Relaxed structures from a DFT study of these cases:
- MoO2Cl2 adsorbed on a full inhibitor layer of acetylacetone (enol) (bound by Hacac → C5H7O2* + ½ H2; 2.7 per nm²) on bare Cu(111)
- the reaction MoO2Cl2 → MoO2Cl* + Cl* at a full inhibitor layer of acetylacetone (enol) (bound by Hacac → C5H7O2* + ½ H2; 2.7 per nm²) on bare Cu(111)
- the reaction [C5H7O2]* + MoO2Cl2 → Cl* + [C5H7O2]MoO2Cl* at a full inhibitor layer of acetylacetone (enol) (bound by Hacac → C5H7O2* + ½ H2; 2.7 per nm²) on bare Cu(111)
- MoO2Cl2 adsorbed on a full inhibitor layer of acetylacetone (enol) (bound by Hacac → C5H7O2* + ½ H2; 2.7 per nm²), less one molecule per cell, on bare Cu(111)
- the reaction MoO2Cl2 → MoO2Cl* + Cl* at a full inhibitor layer of acetylacetone (enol) (bound by Hacac → C5H7O2* + ½ H2; 2.7 per nm²), less one molecule per cell, on bare Cu(111)

They can include metastable forms and reference structures, such as a clean host or a free molecule. Learned potentials proposed many of the starting structures, and made any amorphous part.

A slab (C15Cl2Cu108H21MoO8), relaxed in r2SCAN+rVV10 with the first 54 atoms held:
155
Lattice="13.0813 0 0 -6.5407 11.3288 0 0 0 25" pbc="T T F"
Cu 2.907 0 6
Cu 7.267 0 6
Cu 11.628 0 6
Cu 0.727 1.259 6
Cu 5.087 1.259 6
Cu 9.448 1.259 6
Cu -1.454 2.518 6
Cu 2.907 2.518 6
Cu 7.267 2.518 6
Cu 0.727 3.776 6
Cu 5.087 3.776 6
Cu 9.448 3.776 6
Cu -1.454 5.035 6
Cu 2.907 5.035 6
Cu 7.267 5.035 6
Cu -3.634 6.294 6
Cu 0.727 6.294 6
Cu 5.087 6.294 6
Cu -1.454 7.553 6
Cu 2.907 7.553 6
Cu 7.267 7.553 6
Cu -3.634 8.811 6
Cu 0.727 8.811 6
Cu 5.087 8.811 6
Cu -5.814 10.07 6
Cu -1.453 10.07 6
Cu 2.907 10.07 6
Cu 1.454 0 8.056
Cu 5.814 0 8.056
Cu 10.174 0 8.056
Cu -0.727 1.259 8.056
Cu 3.634 1.259 8.056
Cu 7.994 1.259 8.056
Cu 1.454 2.518 8.056
Cu 5.814 2.518 8.056
Cu 10.174 2.518 8.056
Cu -0.727 3.776 8.056
Cu 3.634 3.776 8.056
Cu 7.994 3.776 8.056
Cu -2.907 5.035 8.056
Cu 1.454 5.035 8.056
Cu 5.814 5.035 8.056
Cu -0.727 6.294 8.056
Cu 3.634 6.294 8.056
Cu 7.994 6.294 8.056
Cu -2.907 7.553 8.056
Cu 1.454 7.553 8.056
Cu 5.814 7.553 8.056
Cu -5.087 8.811 8.056
Cu -0.727 8.811 8.056
Cu 3.634 8.811 8.056
Cu -2.907 10.07 8.056
Cu 1.454 10.07 8.056
Cu 5.814 10.07 8.056
Cu 6.55 1.244 10.139
Cu 2.166 1.261 10.091
Cu 10.9 1.258 10.091
Cu -0.013 2.516 10.117
Cu 4.333 2.5 10.095
Cu 8.71 2.518 10.115
Cu 2.171 3.766 10.119
Cu 6.534 3.757 10.081
Cu 10.896 3.76 10.138
Cu -0.004 5.026 10.135
Cu 4.342 5.038 10.127
Cu 8.721 5.02 10.098
Cu -2.181 6.282 10.083
Cu 2.174 6.279 10.107
Cu 6.536 6.283 10.119
Cu 0.008 7.527 10.095
Cu 4.354 7.539 10.116
Cu 8.71 7.544 10.124
Cu -2.194 8.803 10.101
Cu 2.171 8.791 10.067
Cu 6.53 8.793 10.102
Cu -4.376 10.049 10.091
Cu 4.348 10.047 10.093
Cu -0.004 10.075 10.083
Cu -2.179 11.313 10.075
Cu 2.15 11.304 10.101
Cu 6.544 11.32 10.113
Cu 0.704 1.183 12.124
Cu 5.057 1.24 12.114
Cu 9.437 1.196 12.077
Cu 5.06 3.741 12.093
Cu 9.444 3.706 12.142
Cu 0.692 3.794 12.143
Cu 7.236 5.02 12.097
Cu -1.418 5.067 12.137
Cu -3.629 6.315 12.1
Cu 7.278 7.508 12.137
Cu -1.431 7.585 12.103
Cu 2.872 7.58 12.122
Cu 0.724 8.813 12.082
Cu 5.049 8.833 12.146
Cu 2.89 10.043 12.128
Cu -1.439 10.067 12.127
Cu 7.236 10.087 12.137
Cu -3.599 11.305 12.064
Cu 5.055 11.285 12.104
Cu 2.947 2.483 12.168
Cu 7.211 2.464 12.17
Cu 11.618 2.455 12.178
Cu 2.924 5.02 12.178
Cu 5.049 6.238 12.169
Cu 0.711 6.324 12.2
Cu -3.565 8.823 12.169
Cu 7.245 0.007 12.276
O 1.456 2.39 13.634
O 7.909 3.714 13.716
O -2.819 5.065 13.656
O 5.718 7.412 13.741
O -5.018 8.82 13.687
O -1.383 2.434 14.156
Cl 1.837 5.627 14.151
O 7.204 0.017 14.352
Mo 0.876 9.61 14.407
C 1.483 2.134 14.912
C -2.879 5.006 14.944
H 3.491 1.435 14.983
C 8.051 3.767 14.997
C 6 7.246 14.986
C 8.057 8.639 14.966
C -0.995 1.897 15.224
H 5.118 5.343 15.167
O -0.413 8.829 15.191
H -1.476 6.558 15.343
H -2.932 8.808 15.326
H 3.28 3.134 15.372
H 6.043 3.234 15.433
H -0.823 4.938 15.414
Cl 2.884 9.144 15.424
C 2.846 2.14 15.521
H -3.829 10.299 15.502
H 10.068 1.324 15.638
H 7.198 1.936 15.61
C 9.113 4.438 15.612
C 7.07 7.895 15.614
C 0.357 1.835 15.655
C -1.7 5.539 15.678
C 5.139 6.283 15.729
H 4.109 6.647 15.741
C -3.871 9.224 15.708
C 7.048 3.006 15.796
C 11.035 1.327 16.139
H 11.294 0.309 16.436
H 2.834 1.901 16.583
H 0.522 1.517 16.677
H 9.143 4.431 16.693
H 5.484 6.104 16.746
H 7.189 7.737 16.678
H -1.837 5.528 16.758
H -3.933 9.059 16.782
H 7.12 3.209 16.863
H 10.965 1.926 17.052

A slab (C15Cl2Cu108H21MoO8), relaxed in r2SCAN+rVV10 with the first 54 atoms held:
155
Lattice="13.0813 0 0 -6.5407 11.3288 0 0 0 25" pbc="T T F"
Cu 2.907 0 6
Cu 7.267 0 6
Cu 11.628 0 6
Cu 0.727 1.259 6
Cu 5.087 1.259 6
Cu 9.448 1.259 6
Cu -1.454 2.518 6
Cu 2.907 2.518 6
Cu 7.267 2.518 6
Cu 0.727 3.776 6
Cu 5.087 3.776 6
Cu 9.448 3.776 6
Cu -1.454 5.035 6
Cu 2.907 5.035 6
Cu 7.267 5.035 6
Cu -3.634 6.294 6
Cu 0.727 6.294 6
Cu 5.087 6.294 6
Cu -1.454 7.553 6
Cu 2.907 7.553 6
Cu 7.267 7.553 6
Cu -3.634 8.811 6
Cu 0.727 8.811 6
Cu 5.087 8.811 6
Cu -5.814 10.07 6
Cu -1.453 10.07 6
Cu 2.907 10.07 6
Cu 1.454 0 8.056
Cu 5.814 0 8.056
Cu 10.174 0 8.056
Cu -0.727 1.259 8.056
Cu 3.634 1.259 8.056
Cu 7.994 1.259 8.056
Cu 1.454 2.518 8.056
Cu 5.814 2.518 8.056
Cu 10.174 2.518 8.056
Cu -0.727 3.776 8.056
Cu 3.634 3.776 8.056
Cu 7.994 3.776 8.056
Cu -2.907 5.035 8.056
Cu 1.454 5.035 8.056
Cu 5.814 5.035 8.056
Cu -0.727 6.294 8.056
Cu 3.634 6.294 8.056
Cu 7.994 6.294 8.056
Cu -2.907 7.553 8.056
Cu 1.454 7.553 8.056
Cu 5.814 7.553 8.056
Cu -5.087 8.811 8.056
Cu -0.727 8.811 8.056
Cu 3.634 8.811 8.056
Cu -2.907 10.07 8.056
Cu 1.454 10.07 8.056
Cu 5.814 10.07 8.056
Cu 6.53 1.246 10.049
Cu 13.062 0.006 10.104
Cu 2.159 1.245 10.117
Cu 10.885 1.23 10.106
Cu 0.01 2.504 10.124
Cu 4.34 2.498 10.093
Cu 8.711 2.499 10.096
Cu 2.177 3.758 10.117
Cu 6.542 3.765 10.093
Cu 10.889 3.772 10.089
Cu -0.007 5.025 10.105
Cu 4.349 5.036 10.141
Cu 8.713 5.029 10.1
Cu -2.19 6.287 10.107
Cu 2.169 6.27 10.091
Cu 6.541 6.279 10.149
Cu -0.006 7.525 10.119
Cu 4.358 7.522 10.088
Cu 8.71 7.534 10.144
Cu -2.191 8.786 10.136
Cu 2.182 8.818 10.104
Cu 6.538 8.778 10.087
Cu -4.356 10.053 10.098
Cu -0.012 10.052 10.058
Cu 4.337 10.076 10.139
Cu -2.182 11.315 10.098
Cu 2.177 11.298 10.095
Cu 7.255 10.052 12.037
Cu 5.113 1.226 12.118
Cu 9.412 1.222 12.148
Cu 7.233 2.447 12.117
Cu 2.972 2.505 12.144
Cu 11.588 2.498 12.084
Cu 5.091 3.728 12.116
Cu 9.452 3.687 12.12
Cu 0.686 3.75 12.146
Cu 7.228 4.927 12.139
Cu -1.46 4.969 12.117
Cu 0.75 6.322 12.148
Cu 9.45 6.257 12.12
Cu 2.907 7.552 12.078
Cu 0.716 8.815 12.109
Cu 5.056 8.808 12.062
Cu -3.598 11.283 12.114
Cu 0.682 11.311 12.053
Cu 0.721 1.247 12.182
Cu 2.933 5.01 12.174
Cu 5.046 6.255 12.211
Cu -1.412 7.575 12.179
Cu 7.251 7.553 12.193
Cu -3.597 8.833 12.194
Cu -1.429 10.065 12.152
Cu 5.042 11.303 12.211
Cu 2.888 10.031 12.318
O 2.234 1.455 13.747
O 8.606 5.027 13.683
O -2.045 6.3 13.707
O 12.779 0.402 13.864
O 6.037 6.925 13.876
O -4.592 8.173 13.872
Cl 1.419 4.972 14.057
O 2.701 10.014 14.398
Mo 1.476 11.261 14.356
O 8.642 1.453 14.821
C 2.069 1.661 15.009
C 8.699 5.083 14.965
C -2.197 6.274 14.988
C 5.855 7.559 14.975
H 3.792 8.011 15.03
C -4.983 8.643 14.997
H -3.631 10.277 15.022
C -0.234 0.719 15.101
H 3.502 3.204 15.223
H 6.624 4.84 15.307
H -0.999 7.977 15.387
H 10.846 1.147 15.622
H 4.089 1.6 15.642
H 7.603 3.405 15.599
C 9.798 5.658 15.614
H -0.192 6.444 15.641
H 4.182 6.378 15.559
C 4.511 7.419 15.611
C 6.843 8.367 15.555
Cl -0.386 10.746 15.62
C 0.898 1.318 15.681
C 3.228 2.272 15.726
C 7.568 4.492 15.734
C -4.008 9.519 15.716
H 4.716 10.78 15.707
C -1.142 6.966 15.783
C 11.636 0.451 15.927
H -3.145 8.918 16.014
H 6.608 8.835 16.502
H 4.495 7.772 16.641
H -4.435 10 16.594
H 0.851 1.539 16.739
H 9.775 5.679 16.695
H 3.017 2.466 16.776
H 7.615 4.727 16.795
H -1.377 7.012 16.845
H 11.822 0.568 16.993

A slab (C15Cu108H21O6), relaxed in r2SCAN+rVV10 with the first 54 atoms held:
150
Lattice="13.0813 0 0 -6.5407 11.3288 0 0 0 25" pbc="T T F"
Cu 2.907 0 6
Cu 7.267 0 6
Cu 11.628 0 6
Cu 0.727 1.259 6
Cu 5.087 1.259 6
Cu 9.448 1.259 6
Cu -1.454 2.518 6
Cu 2.907 2.518 6
Cu 7.267 2.518 6
Cu 0.727 3.776 6
Cu 5.087 3.776 6
Cu 9.448 3.776 6
Cu -1.454 5.035 6
Cu 2.907 5.035 6
Cu 7.267 5.035 6
Cu -3.634 6.294 6
Cu 0.727 6.294 6
Cu 5.087 6.294 6
Cu -1.454 7.553 6
Cu 2.907 7.553 6
Cu 7.267 7.553 6
Cu -3.634 8.811 6
Cu 0.727 8.811 6
Cu 5.087 8.811 6
Cu -5.814 10.07 6
Cu -1.453 10.07 6
Cu 2.907 10.07 6
Cu 1.454 0 8.056
Cu 5.814 0 8.056
Cu 10.174 0 8.056
Cu -0.727 1.259 8.056
Cu 3.634 1.259 8.056
Cu 7.994 1.259 8.056
Cu 1.454 2.518 8.056
Cu 5.814 2.518 8.056
Cu 10.174 2.518 8.056
Cu -0.727 3.776 8.056
Cu 3.634 3.776 8.056
Cu 7.994 3.776 8.056
Cu -2.907 5.035 8.056
Cu 1.454 5.035 8.056
Cu 5.814 5.035 8.056
Cu -0.727 6.294 8.056
Cu 3.634 6.294 8.056
Cu 7.994 6.294 8.056
Cu -2.907 7.553 8.056
Cu 1.454 7.553 8.056
Cu 5.814 7.553 8.056
Cu -5.087 8.811 8.056
Cu -0.727 8.811 8.056
Cu 3.634 8.811 8.056
Cu -2.907 10.07 8.056
Cu 1.454 10.07 8.056
Cu 5.814 10.07 8.056
Cu 13.066 0.012 10.117
Cu 6.531 1.235 10.079
Cu 10.893 1.236 10.1
Cu 2.158 1.252 10.135
Cu 0.003 2.493 10.101
Cu 4.33 2.492 10.114
Cu 8.71 2.506 10.088
Cu 2.188 3.751 10.101
Cu 6.534 3.761 10.094
Cu 10.888 3.779 10.091
Cu -0.011 5.032 10.083
Cu 4.369 5.034 10.122
Cu 8.712 5.027 10.104
Cu -2.19 6.29 10.114
Cu 2.177 6.278 10.077
Cu -0.014 7.542 10.104
Cu 4.356 7.521 10.1
Cu -2.197 8.787 10.138
Cu 2.18 8.796 10.08
Cu 6.533 8.776 10.087
Cu -4.358 10.047 10.08
Cu 0 10.052 10.088
Cu 4.36 10.082 10.105
Cu -2.176 11.314 10.077
Cu 2.166 11.311 10.086
Cu 6.537 6.278 10.155
Cu 8.707 7.535 10.151
Cu 7.259 10.057 12.027
Cu 5.098 1.22 12.129
Cu 9.414 1.217 12.12
Cu 7.243 2.435 12.114
Cu 11.607 2.514 12.078
Cu 5.067 3.726 12.124
Cu 9.456 3.676 12.123
Cu 0.717 3.793 12.081
Cu 7.214 4.916 12.138
Cu -1.416 4.975 12.134
Cu 2.893 5.026 12.124
Cu 9.455 6.245 12.122
Cu 0.762 6.279 12.112
Cu 2.88 7.543 12.122
Cu 0.744 8.804 12.137
Cu 5.034 8.821 12.067
Cu 2.878 10.047 12.133
Cu -1.424 10.067 12.136
Cu -3.591 11.29 12.072
Cu 0.723 11.295 12.142
Cu 0.731 1.24 12.211
Cu 2.931 2.521 12.226
Cu 5.026 6.252 12.231
Cu -1.387 7.578 12.18
Cu 7.237 7.551 12.195
Cu -3.607 8.838 12.203
Cu 5.032 11.299 12.224
O 8.547 5.096 13.698
O -2.13 6.38 13.713
O 12.638 0.552 13.919
O 1.95 1.91 13.948
O 6.048 6.927 13.906
O -4.618 8.267 13.907
H 3.706 7.906 14.841
H -4.34 10.844 14.774
H 10.295 1.503 14.864
H 2.238 4.449 14.875
C 5.802 7.651 14.935
C -5.112 8.881 14.916
C -0.694 1.24 14.968
C 1.46 2.488 14.978
C 8.665 5.108 14.975
C -2.238 6.298 14.991
H 7.485 3.416 15.429
C 0.212 2.155 15.524
H 6.61 4.934 15.451
H -0.186 6.425 15.49
C 4.444 7.499 15.546
H -1.019 7.964 15.473
C 6.713 8.574 15.461
C -4.305 10.005 15.483
H 10.787 0.007 15.635
C 11.025 1.07 15.563
H 3.317 3.292 15.638
C 2.271 3.598 15.571
C 9.77 5.668 15.627
H -3.258 9.706 15.564
C 7.554 4.465 15.739
H 4.208 6.438 15.659
C -1.125 6.917 15.772
H 6.399 9.144 16.326
H -0.105 2.695 16.407
H -4.68 10.352 16.444
H 10.92 1.554 16.532
H 1.903 3.918 16.544
H 4.349 8.012 16.502
H 9.774 5.644 16.708
H 7.693 4.523 16.817
H -1.27 6.847 16.848
